Relaxed structures from a DFT study of Co(CH3NC(CH2)NCH3)(Me-amd) adsorbed on Si-terminated CoSi2(111)

They can include metastable forms and reference structures, such as a clean host or a free molecule. Learned potentials proposed many of the starting structures, and made any amorphous part.

A slab (C8Co49H17N4Si96), relaxed in rev-vdW-DF2 with the first 72 atoms held:
174
Lattice="13.1029 0 0 -6.5515 11.3475 0 0 0 30" pbc="T T F"
Si 4.368 0 6
Si 10.919 0 6
Si 1.092 1.891 6
Si 7.643 1.891 6
Si -2.184 3.783 6
Si 4.368 3.783 6
Si 1.092 5.674 6
Si 7.643 5.674 6
Si -2.184 7.565 6
Si 4.368 7.565 6
Si -5.46 9.456 6
Si 1.092 9.456 6
Co 2.184 0 6.772
Co 8.735 0 6.772
Co -1.092 1.891 6.772
Co 5.46 1.891 6.772
Co 2.184 3.783 6.772
Co 8.735 3.783 6.772
Co -1.092 5.674 6.772
Co 5.459 5.674 6.772
Co -4.368 7.565 6.772
Co 2.184 7.565 6.772
Co -1.092 9.456 6.772
Co 5.459 9.456 6.772
Si 0 0 7.544
Si 6.551 0 7.544
Si 3.276 1.891 7.544
Si 9.827 1.891 7.544
Si 0 3.783 7.544
Si 6.551 3.783 7.544
Si -3.276 5.674 7.544
Si 3.276 5.674 7.544
Si 0 7.565 7.544
Si 6.551 7.565 7.544
Si -3.276 9.456 7.544
Si 3.276 9.456 7.544
Si 2.184 0 9.088
Si 8.735 0 9.088
Si -1.092 1.891 9.088
Si 5.46 1.891 9.088
Si 2.184 3.783 9.088
Si 8.735 3.783 9.088
Si -1.092 5.674 9.088
Si 5.459 5.674 9.088
Si -4.368 7.565 9.088
Si 2.184 7.565 9.088
Si -1.092 9.456 9.088
Si 5.459 9.456 9.088
Co 0 0 9.861
Co 6.551 0 9.861
Co 3.276 1.891 9.861
Co 9.827 1.891 9.861
Co 0 3.783 9.861
Co 6.551 3.783 9.861
Co -3.276 5.674 9.861
Co 3.276 5.674 9.861
Co 0 7.565 9.861
Co 6.551 7.565 9.861
Co -3.276 9.456 9.861
Co 3.276 9.456 9.861
Si 4.368 0 10.633
Si 10.919 0 10.633
Si 1.092 1.891 10.633
Si 7.643 1.891 10.633
Si -2.184 3.783 10.633
Si 4.368 3.783 10.633
Si 1.092 5.674 10.633
Si 7.643 5.674 10.633
Si -2.184 7.565 10.633
Si 4.368 7.565 10.633
Si -5.46 9.456 10.633
Si 1.092 9.456 10.633
Si 13.094 0.003 12.187
Si 3.286 1.873 12.188
Si 9.826 1.891 12.184
Si 0.007 3.795 12.187
Si 6.552 3.773 12.184
Si -3.276 5.676 12.186
Si 3.272 5.66 12.184
Si -0.006 7.558 12.18
Si 6.546 7.555 12.181
Si -3.284 9.447 12.181
Si 3.263 9.447 12.176
Si -0.001 11.337 12.18
Co 1.096 1.898 12.932
Co 7.646 1.881 12.938
Co -2.181 3.784 12.931
Co 4.366 3.772 12.938
Co 7.641 5.668 12.939
Co 4.359 7.55 12.927
Co 7.629 9.453 12.932
Co 4.354 11.344 12.94
Co 1.1 5.688 12.957
Co -2.184 7.564 12.952
Co 1.079 9.443 12.95
Co -2.176 11.321 12.969
Si -1.091 1.894 13.706
Si 5.462 1.876 13.701
Si 2.188 3.783 13.722
Si 8.74 3.782 13.713
Si -1.086 5.675 13.718
Si 5.46 5.663 13.717
Si 2.198 7.569 13.745
Si 8.73 7.568 13.706
Si 5.429 9.449 13.692
Si -4.373 11.342 13.684
Si 2.174 11.346 13.73
Si -1.105 9.44 13.774
Si 1.088 1.914 15.25
Si 7.658 1.9 15.248
Si -2.174 3.796 15.245
Si 4.39 7.517 15.232
Si 7.551 9.447 15.231
Si 1.05 9.464 15.201
Si 10.888 0.01 15.262
Si 4.37 3.784 15.252
Si 1.152 5.716 15.265
Si 7.647 5.677 15.255
Si -2.203 7.561 15.259
Si -2.185 11.315 15.289
Co 5.463 1.887 15.987
Co 11.999 1.903 16.003
Co 2.187 3.804 16.031
Co 8.742 3.778 16.017
Co 5.476 5.65 16.027
Co -1.058 5.678 16.019
Co -4.38 7.595 16.004
Co 5.351 9.43 15.997
Co -4.4 11.339 15.966
Co 2.156 11.327 16.048
Co 2.273 7.676 16.083
Co -1.082 9.4 16.132
Si 6.529 11.333 16.612
Si 3.274 1.88 16.674
Si 9.819 1.88 16.691
Si 0 3.768 16.708
Si 6.559 3.763 16.713
Si 3.293 5.684 16.705
Si 9.825 5.669 16.657
Si 0.055 7.471 16.72
Si 6.551 7.571 16.699
Si -3.369 9.494 16.692
Si 6.562 0.051 16.762
Si 3.327 9.671 17.129
Co 1.046 9.335 17.557
N -2.112 9.474 18.019
H -2.242 7.382 18.428
N -0.236 10.864 18.522
C -1.624 10.627 18.732
H 11.524 0.097 18.81
N 3.698 9.794 18.922
C -2.196 8.336 18.97
N 1.773 8.596 19.235
H 8.048 0.413 19.279
H 0.307 7.094 19.34
C 4.118 0.021 19.506
C 6.985 0.336 19.544
H 5.736 10.014 19.547
C 4.794 10.585 19.47
H 6.565 1.356 19.59
H -1.315 8.345 19.621
H -3.101 8.437 19.591
H -3.49 11.115 19.58
C 2.938 9.002 19.709
C 1.12 7.499 19.95
H 4.477 0.88 20.067
H 1.817 6.667 20.148
H 4.524 10.987 20.458
H 0.329 11.204 20.531
H 0.696 7.834 20.915
H 3.686 7.457 20.98
C 3.448 8.532 21.043
H 4.359 9.056 21.343
H 2.691 8.651 21.831

A slab (C8Co49H17N4Si96), relaxed in rev-vdW-DF2 with the first 72 atoms held:
174
Lattice="13.1029 0 0 -6.5515 11.3475 0 0 0 30" pbc="T T F"
Si 4.368 0 6
Si 10.919 0 6
Si 1.092 1.891 6
Si 7.643 1.891 6
Si -2.184 3.783 6
Si 4.368 3.783 6
Si 1.092 5.674 6
Si 7.643 5.674 6
Si -2.184 7.565 6
Si 4.368 7.565 6
Si -5.46 9.456 6
Si 1.092 9.456 6
Co 2.184 0 6.772
Co 8.735 0 6.772
Co -1.092 1.891 6.772
Co 5.46 1.891 6.772
Co 2.184 3.783 6.772
Co 8.735 3.783 6.772
Co -1.092 5.674 6.772
Co 5.459 5.674 6.772
Co -4.368 7.565 6.772
Co 2.184 7.565 6.772
Co -1.092 9.456 6.772
Co 5.459 9.456 6.772
Si 0 0 7.544
Si 6.551 0 7.544
Si 3.276 1.891 7.544
Si 9.827 1.891 7.544
Si 0 3.783 7.544
Si 6.551 3.783 7.544
Si -3.276 5.674 7.544
Si 3.276 5.674 7.544
Si 0 7.565 7.544
Si 6.551 7.565 7.544
Si -3.276 9.456 7.544
Si 3.276 9.456 7.544
Si 2.184 0 9.088
Si 8.735 0 9.088
Si -1.092 1.891 9.088
Si 5.46 1.891 9.088
Si 2.184 3.783 9.088
Si 8.735 3.783 9.088
Si -1.092 5.674 9.088
Si 5.459 5.674 9.088
Si -4.368 7.565 9.088
Si 2.184 7.565 9.088
Si -1.092 9.456 9.088
Si 5.459 9.456 9.088
Co 0 0 9.861
Co 6.551 0 9.861
Co 3.276 1.891 9.861
Co 9.827 1.891 9.861
Co 0 3.783 9.861
Co 6.551 3.783 9.861
Co -3.276 5.674 9.861
Co 3.276 5.674 9.861
Co 0 7.565 9.861
Co 6.551 7.565 9.861
Co -3.276 9.456 9.861
Co 3.276 9.456 9.861
Si 4.368 0 10.633
Si 10.919 0 10.633
Si 1.092 1.891 10.633
Si 7.643 1.891 10.633
Si -2.184 3.783 10.633
Si 4.368 3.783 10.633
Si 1.092 5.674 10.633
Si 7.643 5.674 10.633
Si -2.184 7.565 10.633
Si 4.368 7.565 10.633
Si -5.46 9.456 10.633
Si 1.092 9.456 10.633
Si 13.094 0.006 12.182
Si 3.289 1.86 12.187
Si 9.836 1.898 12.184
Si 0.01 3.804 12.188
Si 6.559 3.771 12.182
Si -3.272 5.676 12.184
Si 3.275 5.673 12.185
Si -0.007 7.559 12.178
Si 6.537 7.561 12.185
Si -3.277 9.445 12.178
Si 3.264 9.454 12.182
Si 0.007 11.324 12.178
Co 10.909 0.002 12.94
Co 1.093 1.897 12.928
Co 7.653 1.875 12.931
Co -2.174 3.793 12.942
Co 4.368 3.77 12.914
Co 7.644 5.668 12.929
Co -2.18 7.564 12.947
Co 7.638 9.457 12.919
Co 1.1 5.699 12.971
Co 4.353 7.568 12.955
Co 1.081 9.432 12.961
Co -2.163 11.302 12.975
Si 2.183 -0.001 13.68
Si -1.089 1.901 13.714
Si 5.469 1.874 13.673
Si 2.19 3.78 13.699
Si 8.741 3.781 13.708
Si -1.085 5.685 13.743
Si 5.459 5.666 13.691
Si 8.727 7.568 13.697
Si 5.446 9.463 13.703
Si 2.178 11.337 13.716
Si 2.199 7.565 13.79
Si -1.092 9.418 13.793
Si 1.078 1.902 15.244
Si 7.663 1.895 15.242
Si 4.382 3.757 15.204
Si 7.65 5.68 15.245
Si -2.233 7.552 15.244
Si 1.076 9.387 15.208
Si 7.615 9.473 15.208
Si 10.909 0.035 15.251
Si -2.184 3.805 15.256
Si 1.099 5.708 15.286
Si 4.394 7.589 15.273
Si -2.169 11.293 15.28
Co 2.181 0.013 15.967
Co -1.109 1.923 16.021
Co 5.458 1.881 15.952
Co 2.181 3.79 15.996
Co 8.737 3.778 16.012
Co 5.465 5.666 15.986
Co -4.386 7.601 15.997
Co 5.48 9.49 16.006
Co 2.145 11.293 16.016
Co -1.104 5.704 16.066
Co 2.262 7.609 16.231
Co -1.048 9.3 16.184
Si 3.314 5.618 16.56
Si 0.008 0.038 16.686
Si 6.518 0.052 16.704
Si 3.284 1.9 16.669
Si 9.802 1.865 16.688
Si 0.006 3.793 16.712
Si 6.541 3.77 16.679
Si 9.791 5.675 16.692
Si 6.553 7.57 16.685
Si -3.337 9.508 16.665
Si 3.407 9.536 16.808
Si 0.089 7.355 16.964
Co 1.029 9.492 17.509
N -2.124 9.489 18.046
C 2.384 7.713 18.318
N 2.78 9.155 18.451
N -0.271 10.968 18.496
H -2.329 7.424 18.561
N 0.904 7.655 18.563
C -1.638 10.655 18.747
H 4.275 6.855 18.9
C -2.473 8.412 19.021
H 7.922 0.756 19.13
H 2.885 5.777 19.189
C 3.222 6.826 19.222
H -3.528 8.495 19.328
C 6.881 0.581 19.435
H 6.355 1.551 19.414
C 4.105 0.007 19.565
H 3.347 10.831 19.555
C 3.171 9.758 19.726
H -3.49 11.063 19.669
H -0.529 6.867 19.894
C 0.422 7.412 19.93
H -1.845 8.515 19.909
H 4.45 0.863 20.139
H 4.105 9.314 20.107
H 3.19 7.157 20.275
H 6.854 0.176 20.459
H 1.136 6.779 20.471
H 0.284 8.346 20.501
H 2.381 9.648 20.485

A slab (C8Co49H17N4Si96), relaxed in rev-vdW-DF2 with the first 72 atoms held:
174
Lattice="13.1029 0 0 -6.5515 11.3475 0 0 0 30" pbc="T T F"
Si 4.368 0 6
Si 10.919 0 6
Si 1.092 1.891 6
Si 7.643 1.891 6
Si -2.184 3.783 6
Si 4.368 3.783 6
Si 1.092 5.674 6
Si 7.643 5.674 6
Si -2.184 7.565 6
Si 4.368 7.565 6
Si -5.46 9.456 6
Si 1.092 9.456 6
Co 2.184 0 6.772
Co 8.735 0 6.772
Co -1.092 1.891 6.772
Co 5.46 1.891 6.772
Co 2.184 3.783 6.772
Co 8.735 3.783 6.772
Co -1.092 5.674 6.772
Co 5.459 5.674 6.772
Co -4.368 7.565 6.772
Co 2.184 7.565 6.772
Co -1.092 9.456 6.772
Co 5.459 9.456 6.772
Si 0 0 7.544
Si 6.551 0 7.544
Si 3.276 1.891 7.544
Si 9.827 1.891 7.544
Si 0 3.783 7.544
Si 6.551 3.783 7.544
Si -3.276 5.674 7.544
Si 3.276 5.674 7.544
Si 0 7.565 7.544
Si 6.551 7.565 7.544
Si -3.276 9.456 7.544
Si 3.276 9.456 7.544
Si 2.184 0 9.088
Si 8.735 0 9.088
Si -1.092 1.891 9.088
Si 5.46 1.891 9.088
Si 2.184 3.783 9.088
Si 8.735 3.783 9.088
Si -1.092 5.674 9.088
Si 5.459 5.674 9.088
Si -4.368 7.565 9.088
Si 2.184 7.565 9.088
Si -1.092 9.456 9.088
Si 5.459 9.456 9.088
Co 0 0 9.861
Co 6.551 0 9.861
Co 3.276 1.891 9.861
Co 9.827 1.891 9.861
Co 0 3.783 9.861
Co 6.551 3.783 9.861
Co -3.276 5.674 9.861
Co 3.276 5.674 9.861
Co 0 7.565 9.861
Co 6.551 7.565 9.861
Co -3.276 9.456 9.861
Co 3.276 9.456 9.861
Si 4.368 0 10.633
Si 10.919 0 10.633
Si 1.092 1.891 10.633
Si 7.643 1.891 10.633
Si -2.184 3.783 10.633
Si 4.368 3.783 10.633
Si 1.092 5.674 10.633
Si 7.643 5.674 10.633
Si -2.184 7.565 10.633
Si 4.368 7.565 10.633
Si -5.46 9.456 10.633
Si 1.092 9.456 10.633
Si 0.004 0.003 12.171
Si 3.265 1.881 12.185
Si 9.826 1.893 12.185
Si 0.002 3.778 12.189
Si 6.546 3.791 12.187
Si 3.265 5.662 12.184
Si 9.828 5.658 12.188
Si 0 7.556 12.186
Si 6.546 7.556 12.175
Si -3.27 9.445 12.168
Si 3.265 9.45 12.173
Si -0.02 11.342 12.192
Co 10.919 0.004 12.938
Co 7.633 1.897 12.933
Co 4.358 3.772 12.932
Co 4.351 7.547 12.933
Co -2.183 7.55 12.935
Co -5.446 9.454 12.921
Co 1.09 1.886 12.952
Co 10.924 3.772 12.951
Co 1.093 5.674 12.954
Co 7.643 5.683 12.954
Co 1.083 9.449 12.951
Co -2.21 11.339 12.965
Si 5.45 9.45 13.629
Si 8.732 -0.001 13.669
Si 5.448 1.887 13.711
Si 12.015 1.876 13.738
Si 2.182 3.779 13.73
Si 8.737 3.782 13.714
Si -1.09 5.669 13.725
Si 5.455 5.664 13.706
Si -4.347 7.558 13.73
Si 2.184 7.571 13.736
Si -1.113 9.448 13.703
Si 2.167 0.005 13.765
Si 7.622 1.906 15.246
Si 4.356 3.778 15.248
Si 4.366 7.566 15.25
Si -5.397 9.437 15.161
Si 1.098 1.896 15.269
Si -2.162 3.769 15.269
Si 1.118 5.697 15.274
Si 7.684 5.693 15.268
Si -2.172 7.54 15.257
Si 1.064 9.447 15.274
Si -2.258 11.338 15.301
Si 4.37 11.312 15.267
Co 5.545 9.423 15.861
Co 2.159 11.341 15.933
Co 5.424 1.883 16.007
Co 2.183 3.787 16.035
Co 8.742 3.786 16.015
Co 5.47 5.647 16.006
Co -1.065 5.656 16.027
Co -1.156 9.446 15.991
Co -1.069 1.853 16.06
Co -4.309 7.616 16.056
Co 2.218 7.615 16.054
Co -4.461 11.324 16.116
Si 6.547 0 16.613
Si 9.821 1.883 16.647
Si 6.516 7.502 16.642
Si 3.249 1.877 16.717
Si 0.002 3.768 16.73
Si 6.553 3.751 16.69
Si -3.252 5.666 16.691
Si 3.282 5.68 16.705
Si 0.016 7.569 16.693
Si 3.392 9.512 16.764
Si 6.411 11.306 16.942
Si -3.251 9.565 17.059
Co 7.544 9.299 17.513
H 3.691 11.189 18.477
C 3.851 10.101 18.581
N 6.33 10.629 18.651
N -2.863 9.485 18.842
H -1.529 11.093 18.908
N 8.247 8.382 19.105
H 1.401 0.526 19.16
H 3.063 9.724 19.248
C 5.195 9.923 19.227
H 7.977 6.302 19.425
H 6.484 7.273 19.364
H -0.812 9.563 19.465
C -1.734 10.169 19.467
C -3.649 8.647 19.562
C 7.521 7.268 19.713
C -5.958 11.331 19.672
H -0.041 0.696 20.223
H 3.8 7.914 20.296
N 5.413 9.321 20.332
H -5.532 10.611 20.381
H -1.984 10.458 20.499
H -3.158 6.888 20.672
H 7.497 7.347 20.811
C -3.112 7.981 20.799
H -2.07 8.256 20.988
C 4.35 8.581 20.984
H 3.617 9.259 21.457
H -3.713 8.231 21.686
H 4.786 7.962 21.781

A slab (C8Co49H17N4Si96), relaxed in rev-vdW-DF2 with the first 72 atoms held:
174
Lattice="13.1029 0 0 -6.5515 11.3475 0 0 0 30" pbc="T T F"
Si 4.368 0 6
Si 10.919 0 6
Si 1.092 1.891 6
Si 7.643 1.891 6
Si -2.184 3.783 6
Si 4.368 3.783 6
Si 1.092 5.674 6
Si 7.643 5.674 6
Si -2.184 7.565 6
Si 4.368 7.565 6
Si -5.46 9.456 6
Si 1.092 9.456 6
Co 2.184 0 6.772
Co 8.735 0 6.772
Co -1.092 1.891 6.772
Co 5.46 1.891 6.772
Co 2.184 3.783 6.772
Co 8.735 3.783 6.772
Co -1.092 5.674 6.772
Co 5.459 5.674 6.772
Co -4.368 7.565 6.772
Co 2.184 7.565 6.772
Co -1.092 9.456 6.772
Co 5.459 9.456 6.772
Si 0 0 7.544
Si 6.551 0 7.544
Si 3.276 1.891 7.544
Si 9.827 1.891 7.544
Si 0 3.783 7.544
Si 6.551 3.783 7.544
Si -3.276 5.674 7.544
Si 3.276 5.674 7.544
Si 0 7.565 7.544
Si 6.551 7.565 7.544
Si -3.276 9.456 7.544
Si 3.276 9.456 7.544
Si 2.184 0 9.088
Si 8.735 0 9.088
Si -1.092 1.891 9.088
Si 5.46 1.891 9.088
Si 2.184 3.783 9.088
Si 8.735 3.783 9.088
Si -1.092 5.674 9.088
Si 5.459 5.674 9.088
Si -4.368 7.565 9.088
Si 2.184 7.565 9.088
Si -1.092 9.456 9.088
Si 5.459 9.456 9.088
Co 0 0 9.861
Co 6.551 0 9.861
Co 3.276 1.891 9.861
Co 9.827 1.891 9.861
Co 0 3.783 9.861
Co 6.551 3.783 9.861
Co -3.276 5.674 9.861
Co 3.276 5.674 9.861
Co 0 7.565 9.861
Co 6.551 7.565 9.861
Co -3.276 9.456 9.861
Co 3.276 9.456 9.861
Si 4.368 0 10.633
Si 10.919 0 10.633
Si 1.092 1.891 10.633
Si 7.643 1.891 10.633
Si -2.184 3.783 10.633
Si 4.368 3.783 10.633
Si 1.092 5.674 10.633
Si 7.643 5.674 10.633
Si -2.184 7.565 10.633
Si 4.368 7.565 10.633
Si -5.46 9.456 10.633
Si 1.092 9.456 10.633
Si 6.559 0.007 12.185
Si 3.273 1.884 12.184
Si 9.833 1.893 12.187
Si 0.001 3.78 12.188
Si 6.546 3.783 12.184
Si 3.268 5.667 12.184
Si 9.813 5.67 12.175
Si -0.01 7.564 12.183
Si 6.539 7.559 12.177
Si -3.279 9.444 12.174
Si 3.271 9.458 12.184
Si 6.567 11.312 12.194
Co 1.088 1.881 12.931
Co 7.652 1.903 12.943
Co -2.184 3.791 12.947
Co 4.36 3.774 12.94
Co 1.09 5.677 12.939
Co 7.627 5.678 12.939
Co -2.202 7.556 12.949
Co 4.356 7.564 12.928
Co 1.088 9.459 12.933
Co -2.181 11.339 12.93
Co 4.375 11.344 12.935
Co 7.664 9.404 12.995
Si 8.735 0.006 13.714
Si 5.465 1.894 13.713
Si 12.012 1.886 13.711
Si 2.175 3.778 13.719
Si 8.741 3.801 13.719
Si -1.08 5.667 13.727
Si 5.44 5.678 13.711
Si 2.169 7.569 13.72
Si 5.457 9.446 13.704
Si -1.095 9.457 13.713
Si -4.366 11.333 13.68
Si 8.734 7.516 13.802
Si 4.386 0.018 15.238
Si 1.095 1.879 15.246
Si 7.566 5.669 15.229
Si -2.202 7.516 15.199
Si 4.307 7.573 15.228
Si 1.085 9.476 15.241
Si 7.659 1.95 15.261
Si -2.155 3.804 15.264
Si 4.355 3.79 15.257
Si 1.098 5.669 15.256
Si 7.666 9.351 15.313
Si 4.364 11.334 15.251
Co 8.716 0.029 16.015
Co 5.467 1.899 16.015
Co 12.009 1.879 16.009
Co 2.178 3.772 16.026
Co 8.759 3.902 16.035
Co -1.064 5.695 16.039
Co 5.421 5.704 16.017
Co 2.159 7.573 16.039
Co -1.121 9.447 16.005
Co 5.466 9.438 15.997
Co -4.373 11.304 15.953
Co 8.789 7.343 16.212
Si 9.821 1.917 16.648
Si 3.262 1.859 16.684
Si -0.004 3.763 16.682
Si 6.533 3.788 16.677
Si 3.259 5.675 16.722
Si 0.034 7.617 16.741
Si 6.479 7.578 16.739
Si -3.272 9.464 16.694
Si 3.274 9.476 16.685
Si -6.545 11.338 16.677
Si -0.018 11.342 16.677
Si -3.035 5.394 17.21
Co -2.142 7.511 17.545
N 7.771 7.549 18.057
H 7.449 5.5 18.52
N -3.496 9.05 18.475
C -4.854 8.725 18.747
N -2.748 4.849 18.939
H 8.815 3.445 18.961
C 7.619 6.449 19.046
H -1.868 10.219 19.086
N -1.53 6.787 19.242
C -2.897 10.018 19.409
H -3.446 10.975 19.401
H 10.343 2.815 19.603
C 9.694 3.707 19.566
H -0.484 8.564 19.595
C 7.44 9.416 19.569
C -1.874 5.59 19.671
H 8.53 6.38 19.656
H 6.757 6.65 19.701
H 6.402 9.109 19.685
H 0.457 7.107 19.949
C -0.552 7.554 20.013
H -5.328 10.286 20.128
H -2.899 9.603 20.429
H 9.355 3.951 20.585
C -1.303 5.019 20.942
H -1.385 3.928 20.958
H -0.243 5.286 21.037
H -0.838 7.635 21.075
H -1.825 5.415 21.829
